Relaxed structures: R3m ZrCl2(0001) on P42/mmc PtS(100)

4 cells of ZrCl2(0001) on 2 of PtS(100), with [1-210] along [010]; the film is strained by +4.3% and +2.6% in the plane and −1.5% along its normal. The learned potential PET-MAD placed the film on the substrate, for up to three pairs of terminations. DFT then relaxed up to 6 Å on each side of the interface, with the rest of the substrate held and the rest of the film rigid, and the same atoms of each slab alone.

The interface (32 Cl, 28 Pt, 28 S and 16 Zr atoms), relaxed in r2SCAN+rVV10:
104
Lattice="3.4764 0 0 0 12.2425 0 0 0 61.44" pbc="T T F"
Pt 3.421 9.178 6.589
S 3.47 1.526 7.998
S 3.47 4.583 7.992
Pt 1.732 0.006 8.156
Pt 1.733 6.104 8.151
S 3.47 7.591 8.153
S 3.471 10.763 8.152
Pt 3.473 3.057 9.722
Pt 0 9.179 9.822
Pt 1.74 0.011 11.52
S 0.001 1.541 11.488
S 0.003 4.578 11.486
Pt 1.74 6.108 11.52
S 0.001 7.633 11.538
S 0.002 10.728 11.536
Pt 0 3.061 13.236
Pt 0 9.182 13.236
Pt 1.738 0 14.974
S 0 1.53 14.974
S 0 4.591 14.974
Pt 1.738 6.121 14.974
S 0 7.652 14.974
S 0 10.712 14.974
Pt 0 3.061 16.712
Pt 0 9.182 16.712
Pt 1.738 0 18.451
S 0 1.53 18.451
S 0 4.591 18.451
Pt 1.738 6.121 18.451
S 0 7.652 18.451
S 0 10.712 18.451
Pt 0 3.061 20.189
Pt 0 9.182 20.189
Pt 1.738 0 21.927
S 0 1.53 21.927
S 0 4.591 21.927
Pt 1.738 6.121 21.927
S 0 7.652 21.927
S 0 10.712 21.927
Pt 0 3.061 23.665
Pt 0 9.182 23.665
S 0.029 1.508 25.363
S 3.434 4.617 25.357
Pt 1.694 6.14 25.393
S 3.435 7.675 25.441
S 0.028 10.693 25.438
Pt 1.769 12.227 25.396
Pt 3.456 3.066 27.067
Pt 3.456 9.188 27.218
Pt 1.805 0.05 28.795
S 0.065 1.536 28.771
S 3.344 4.606 28.753
Pt 1.605 6.088 28.792
S 3.349 7.632 28.936
S 0.062 10.748 28.931
Pt 3.424 3.078 30.413
Cl 0.981 1.523 32.309
Cl 2.794 4.681 32.302
Cl 1 7.698 32.33
Cl 2.701 10.734 32.327
Zr 2.713 2.6 33.97
Zr 1.01 5.679 33.99
Zr 2.728 8.717 33.985
Zr 0.959 11.745 33.981
Cl 0.971 1.564 35.63
Cl 2.74 4.624 35.647
Cl 0.993 7.697 35.662
Cl 2.704 10.746 35.659
Cl 2.691 0.528 38.662
Cl 0.953 3.589 38.662
Cl 2.691 6.649 38.662
Cl 0.953 9.71 38.662
Zr 0.953 1.554 40.334
Zr 2.691 4.614 40.334
Zr 0.953 7.675 40.334
Zr 2.691 10.736 40.334
Cl 2.689 0.527 42.008
Cl 0.951 3.587 42.008
Cl 2.689 6.648 42.008
Cl 0.951 9.709 42.008
Cl 2.691 2.569 45.042
Cl 0.953 5.629 45.042
Cl 2.691 8.69 45.042
Cl 0.953 11.751 45.042
Zr 2.691 0.533 46.714
Zr 0.953 3.594 46.714
Zr 2.691 6.655 46.714
Zr 0.953 9.715 46.714
Cl 2.689 2.567 48.388
Cl 0.951 5.628 48.388
Cl 2.689 8.689 48.388
Cl 0.951 11.749 48.388
Cl 0.947 1.534 51.406
Cl 2.685 4.594 51.406
Cl 0.947 7.655 51.406
Cl 2.685 10.716 51.406
Zr 2.684 2.56 53.078
Zr 0.946 5.62 53.078
Zr 2.684 8.681 53.078
Zr 0.946 11.742 53.078
Cl 0.945 1.532 54.755
Cl 2.683 4.593 54.755
Cl 0.945 7.653 54.755
Cl 2.683 10.714 54.755

The strained slab of R3m ZrCl2(0001) alone (32 Cl and 16 Zr atoms), relaxed in r2SCAN+rVV10:
48
Lattice="3.4764 0 0 0 12.2425 0 0 0 35.84" pbc="T T F"
Cl 0.919 1.577 6.697
Cl 2.657 4.638 6.697
Cl 0.919 7.699 6.697
Cl 2.657 10.759 6.697
Zr 2.657 2.604 8.367
Zr 0.919 5.665 8.367
Zr 2.657 8.725 8.367
Zr 0.919 11.786 8.367
Cl 0.919 1.578 10.035
Cl 2.657 4.638 10.035
Cl 0.919 7.699 10.035
Cl 2.657 10.759 10.035
Cl 2.662 0.545 13.071
Cl 0.924 3.606 13.071
Cl 2.662 6.666 13.071
Cl 0.924 9.727 13.071
Zr 0.924 1.571 14.743
Zr 2.662 4.631 14.743
Zr 0.924 7.692 14.743
Zr 2.662 10.752 14.743
Cl 2.66 0.544 16.417
Cl 0.922 3.604 16.417
Cl 2.66 6.665 16.417
Cl 0.922 9.726 16.417
Cl 2.662 2.585 19.451
Cl 0.924 5.646 19.451
Cl 2.662 8.707 19.451
Cl 0.924 11.767 19.451
Zr 2.662 0.55 21.123
Zr 0.924 3.611 21.123
Zr 2.662 6.672 21.123
Zr 0.924 9.732 21.123
Cl 2.66 2.584 22.797
Cl 0.922 5.645 22.797
Cl 2.66 8.705 22.797
Cl 0.922 11.766 22.797
Cl 0.918 1.55 25.815
Cl 2.656 4.611 25.815
Cl 0.918 7.672 25.815
Cl 2.656 10.732 25.815
Zr 2.655 2.577 27.486
Zr 0.917 5.637 27.486
Zr 2.655 8.698 27.486
Zr 0.917 11.758 27.486
Cl 0.916 1.549 29.164
Cl 2.654 4.609 29.164
Cl 0.916 7.67 29.164
Cl 2.654 10.731 29.164

The interface (32 Cl, 28 Pt, 28 S and 16 Zr atoms), relaxed in r2SCAN+rVV10:
104
Lattice="3.4764 0 0 0 12.2425 0 0 0 64" pbc="T T F"
S 3.447 1.509 7.184
S 3.447 10.701 7.164
Pt 1.708 12.226 7.266
Pt 3.46 2.962 8.902
Pt 3.459 9.265 8.898
S 3.469 1.513 10.615
S 3.475 4.598 10.57
Pt 1.737 6.119 10.612
S 3.475 7.639 10.575
S 3.47 10.718 10.609
Pt 1.732 12.237 10.573
Pt 3.472 3.064 12.319
Pt 3.473 9.176 12.319
Pt 1.738 0 14.05
S 0 1.53 14.05
S 0 4.591 14.05
Pt 1.738 6.121 14.05
S 0 7.652 14.05
S 0 10.712 14.05
Pt 0 3.061 15.788
Pt 0 9.182 15.788
Pt 1.738 0 17.526
S 0 1.53 17.526
S 0 4.591 17.526
Pt 1.738 6.121 17.526
S 0 7.652 17.526
S 0 10.712 17.526
Pt 0 3.061 19.264
Pt 0 9.182 19.264
Pt 1.738 0 21.003
S 0 1.53 21.003
S 0 4.591 21.003
Pt 1.738 6.121 21.003
S 0 7.652 21.003
S 0 10.712 21.003
Pt 0 3.061 22.741
Pt 0 9.182 22.741
Pt 1.738 0 24.479
S 0 1.53 24.479
S 0 4.591 24.479
Pt 1.738 6.121 24.479
S 0 7.652 24.479
S 0 10.712 24.479
Pt 0.001 3.065 26.222
Pt 0 9.179 26.221
Pt 1.74 0.003 27.86
S 0.002 1.516 27.942
S 0.002 10.734 27.937
S 0.002 4.596 27.954
S 0.002 7.653 27.956
Pt 1.741 6.124 28.094
Pt 0.003 3.126 29.629
Pt 0.003 9.128 29.627
Pt 1.743 6.129 31.155
S 0.004 4.601 31.307
S 0.004 7.658 31.309
Cl 0.015 0.078 34.339
Cl 1.753 3.151 34.367
Cl 0.015 6.199 34.418
Cl 1.753 9.245 34.361
Zr 1.753 1.106 36.01
Zr 0.015 4.16 36.039
Zr 1.753 7.228 36.049
Zr 0.015 10.284 36.013
Cl 0.015 0.077 37.672
Cl 1.753 3.124 37.694
Cl 0.015 6.196 37.715
Cl 1.753 9.275 37.69
Cl 0.014 2.1 40.7
Cl 1.752 5.16 40.7
Cl 0.014 8.221 40.7
Cl 1.752 11.281 40.7
Zr 0.014 0.065 42.373
Zr 1.752 3.125 42.373
Zr 0.014 6.186 42.373
Zr 1.752 9.246 42.373
Cl 0.012 2.098 44.046
Cl 1.75 5.159 44.046
Cl 0.012 8.22 44.046
Cl 1.75 11.28 44.046
Cl 1.752 1.079 47.08
Cl 0.014 4.14 47.08
Cl 1.752 7.201 47.08
Cl 0.014 10.261 47.08
Zr 0.014 2.105 48.753
Zr 1.752 5.166 48.753
Zr 0.014 8.226 48.753
Zr 1.752 11.287 48.753
Cl 1.75 1.078 50.426
Cl 0.012 4.139 50.426
Cl 1.75 7.199 50.426
Cl 0.012 10.26 50.426
Cl 0.008 0.044 53.445
Cl 1.746 3.105 53.445
Cl 0.008 6.166 53.445
Cl 1.746 9.226 53.445
Zr 1.746 1.071 55.116
Zr 0.007 4.131 55.116
Zr 1.746 7.192 55.116
Zr 0.007 10.252 55.116
Cl 0.006 0.043 56.794
Cl 1.744 3.103 56.794
Cl 0.006 6.164 56.794
Cl 1.744 9.225 56.794
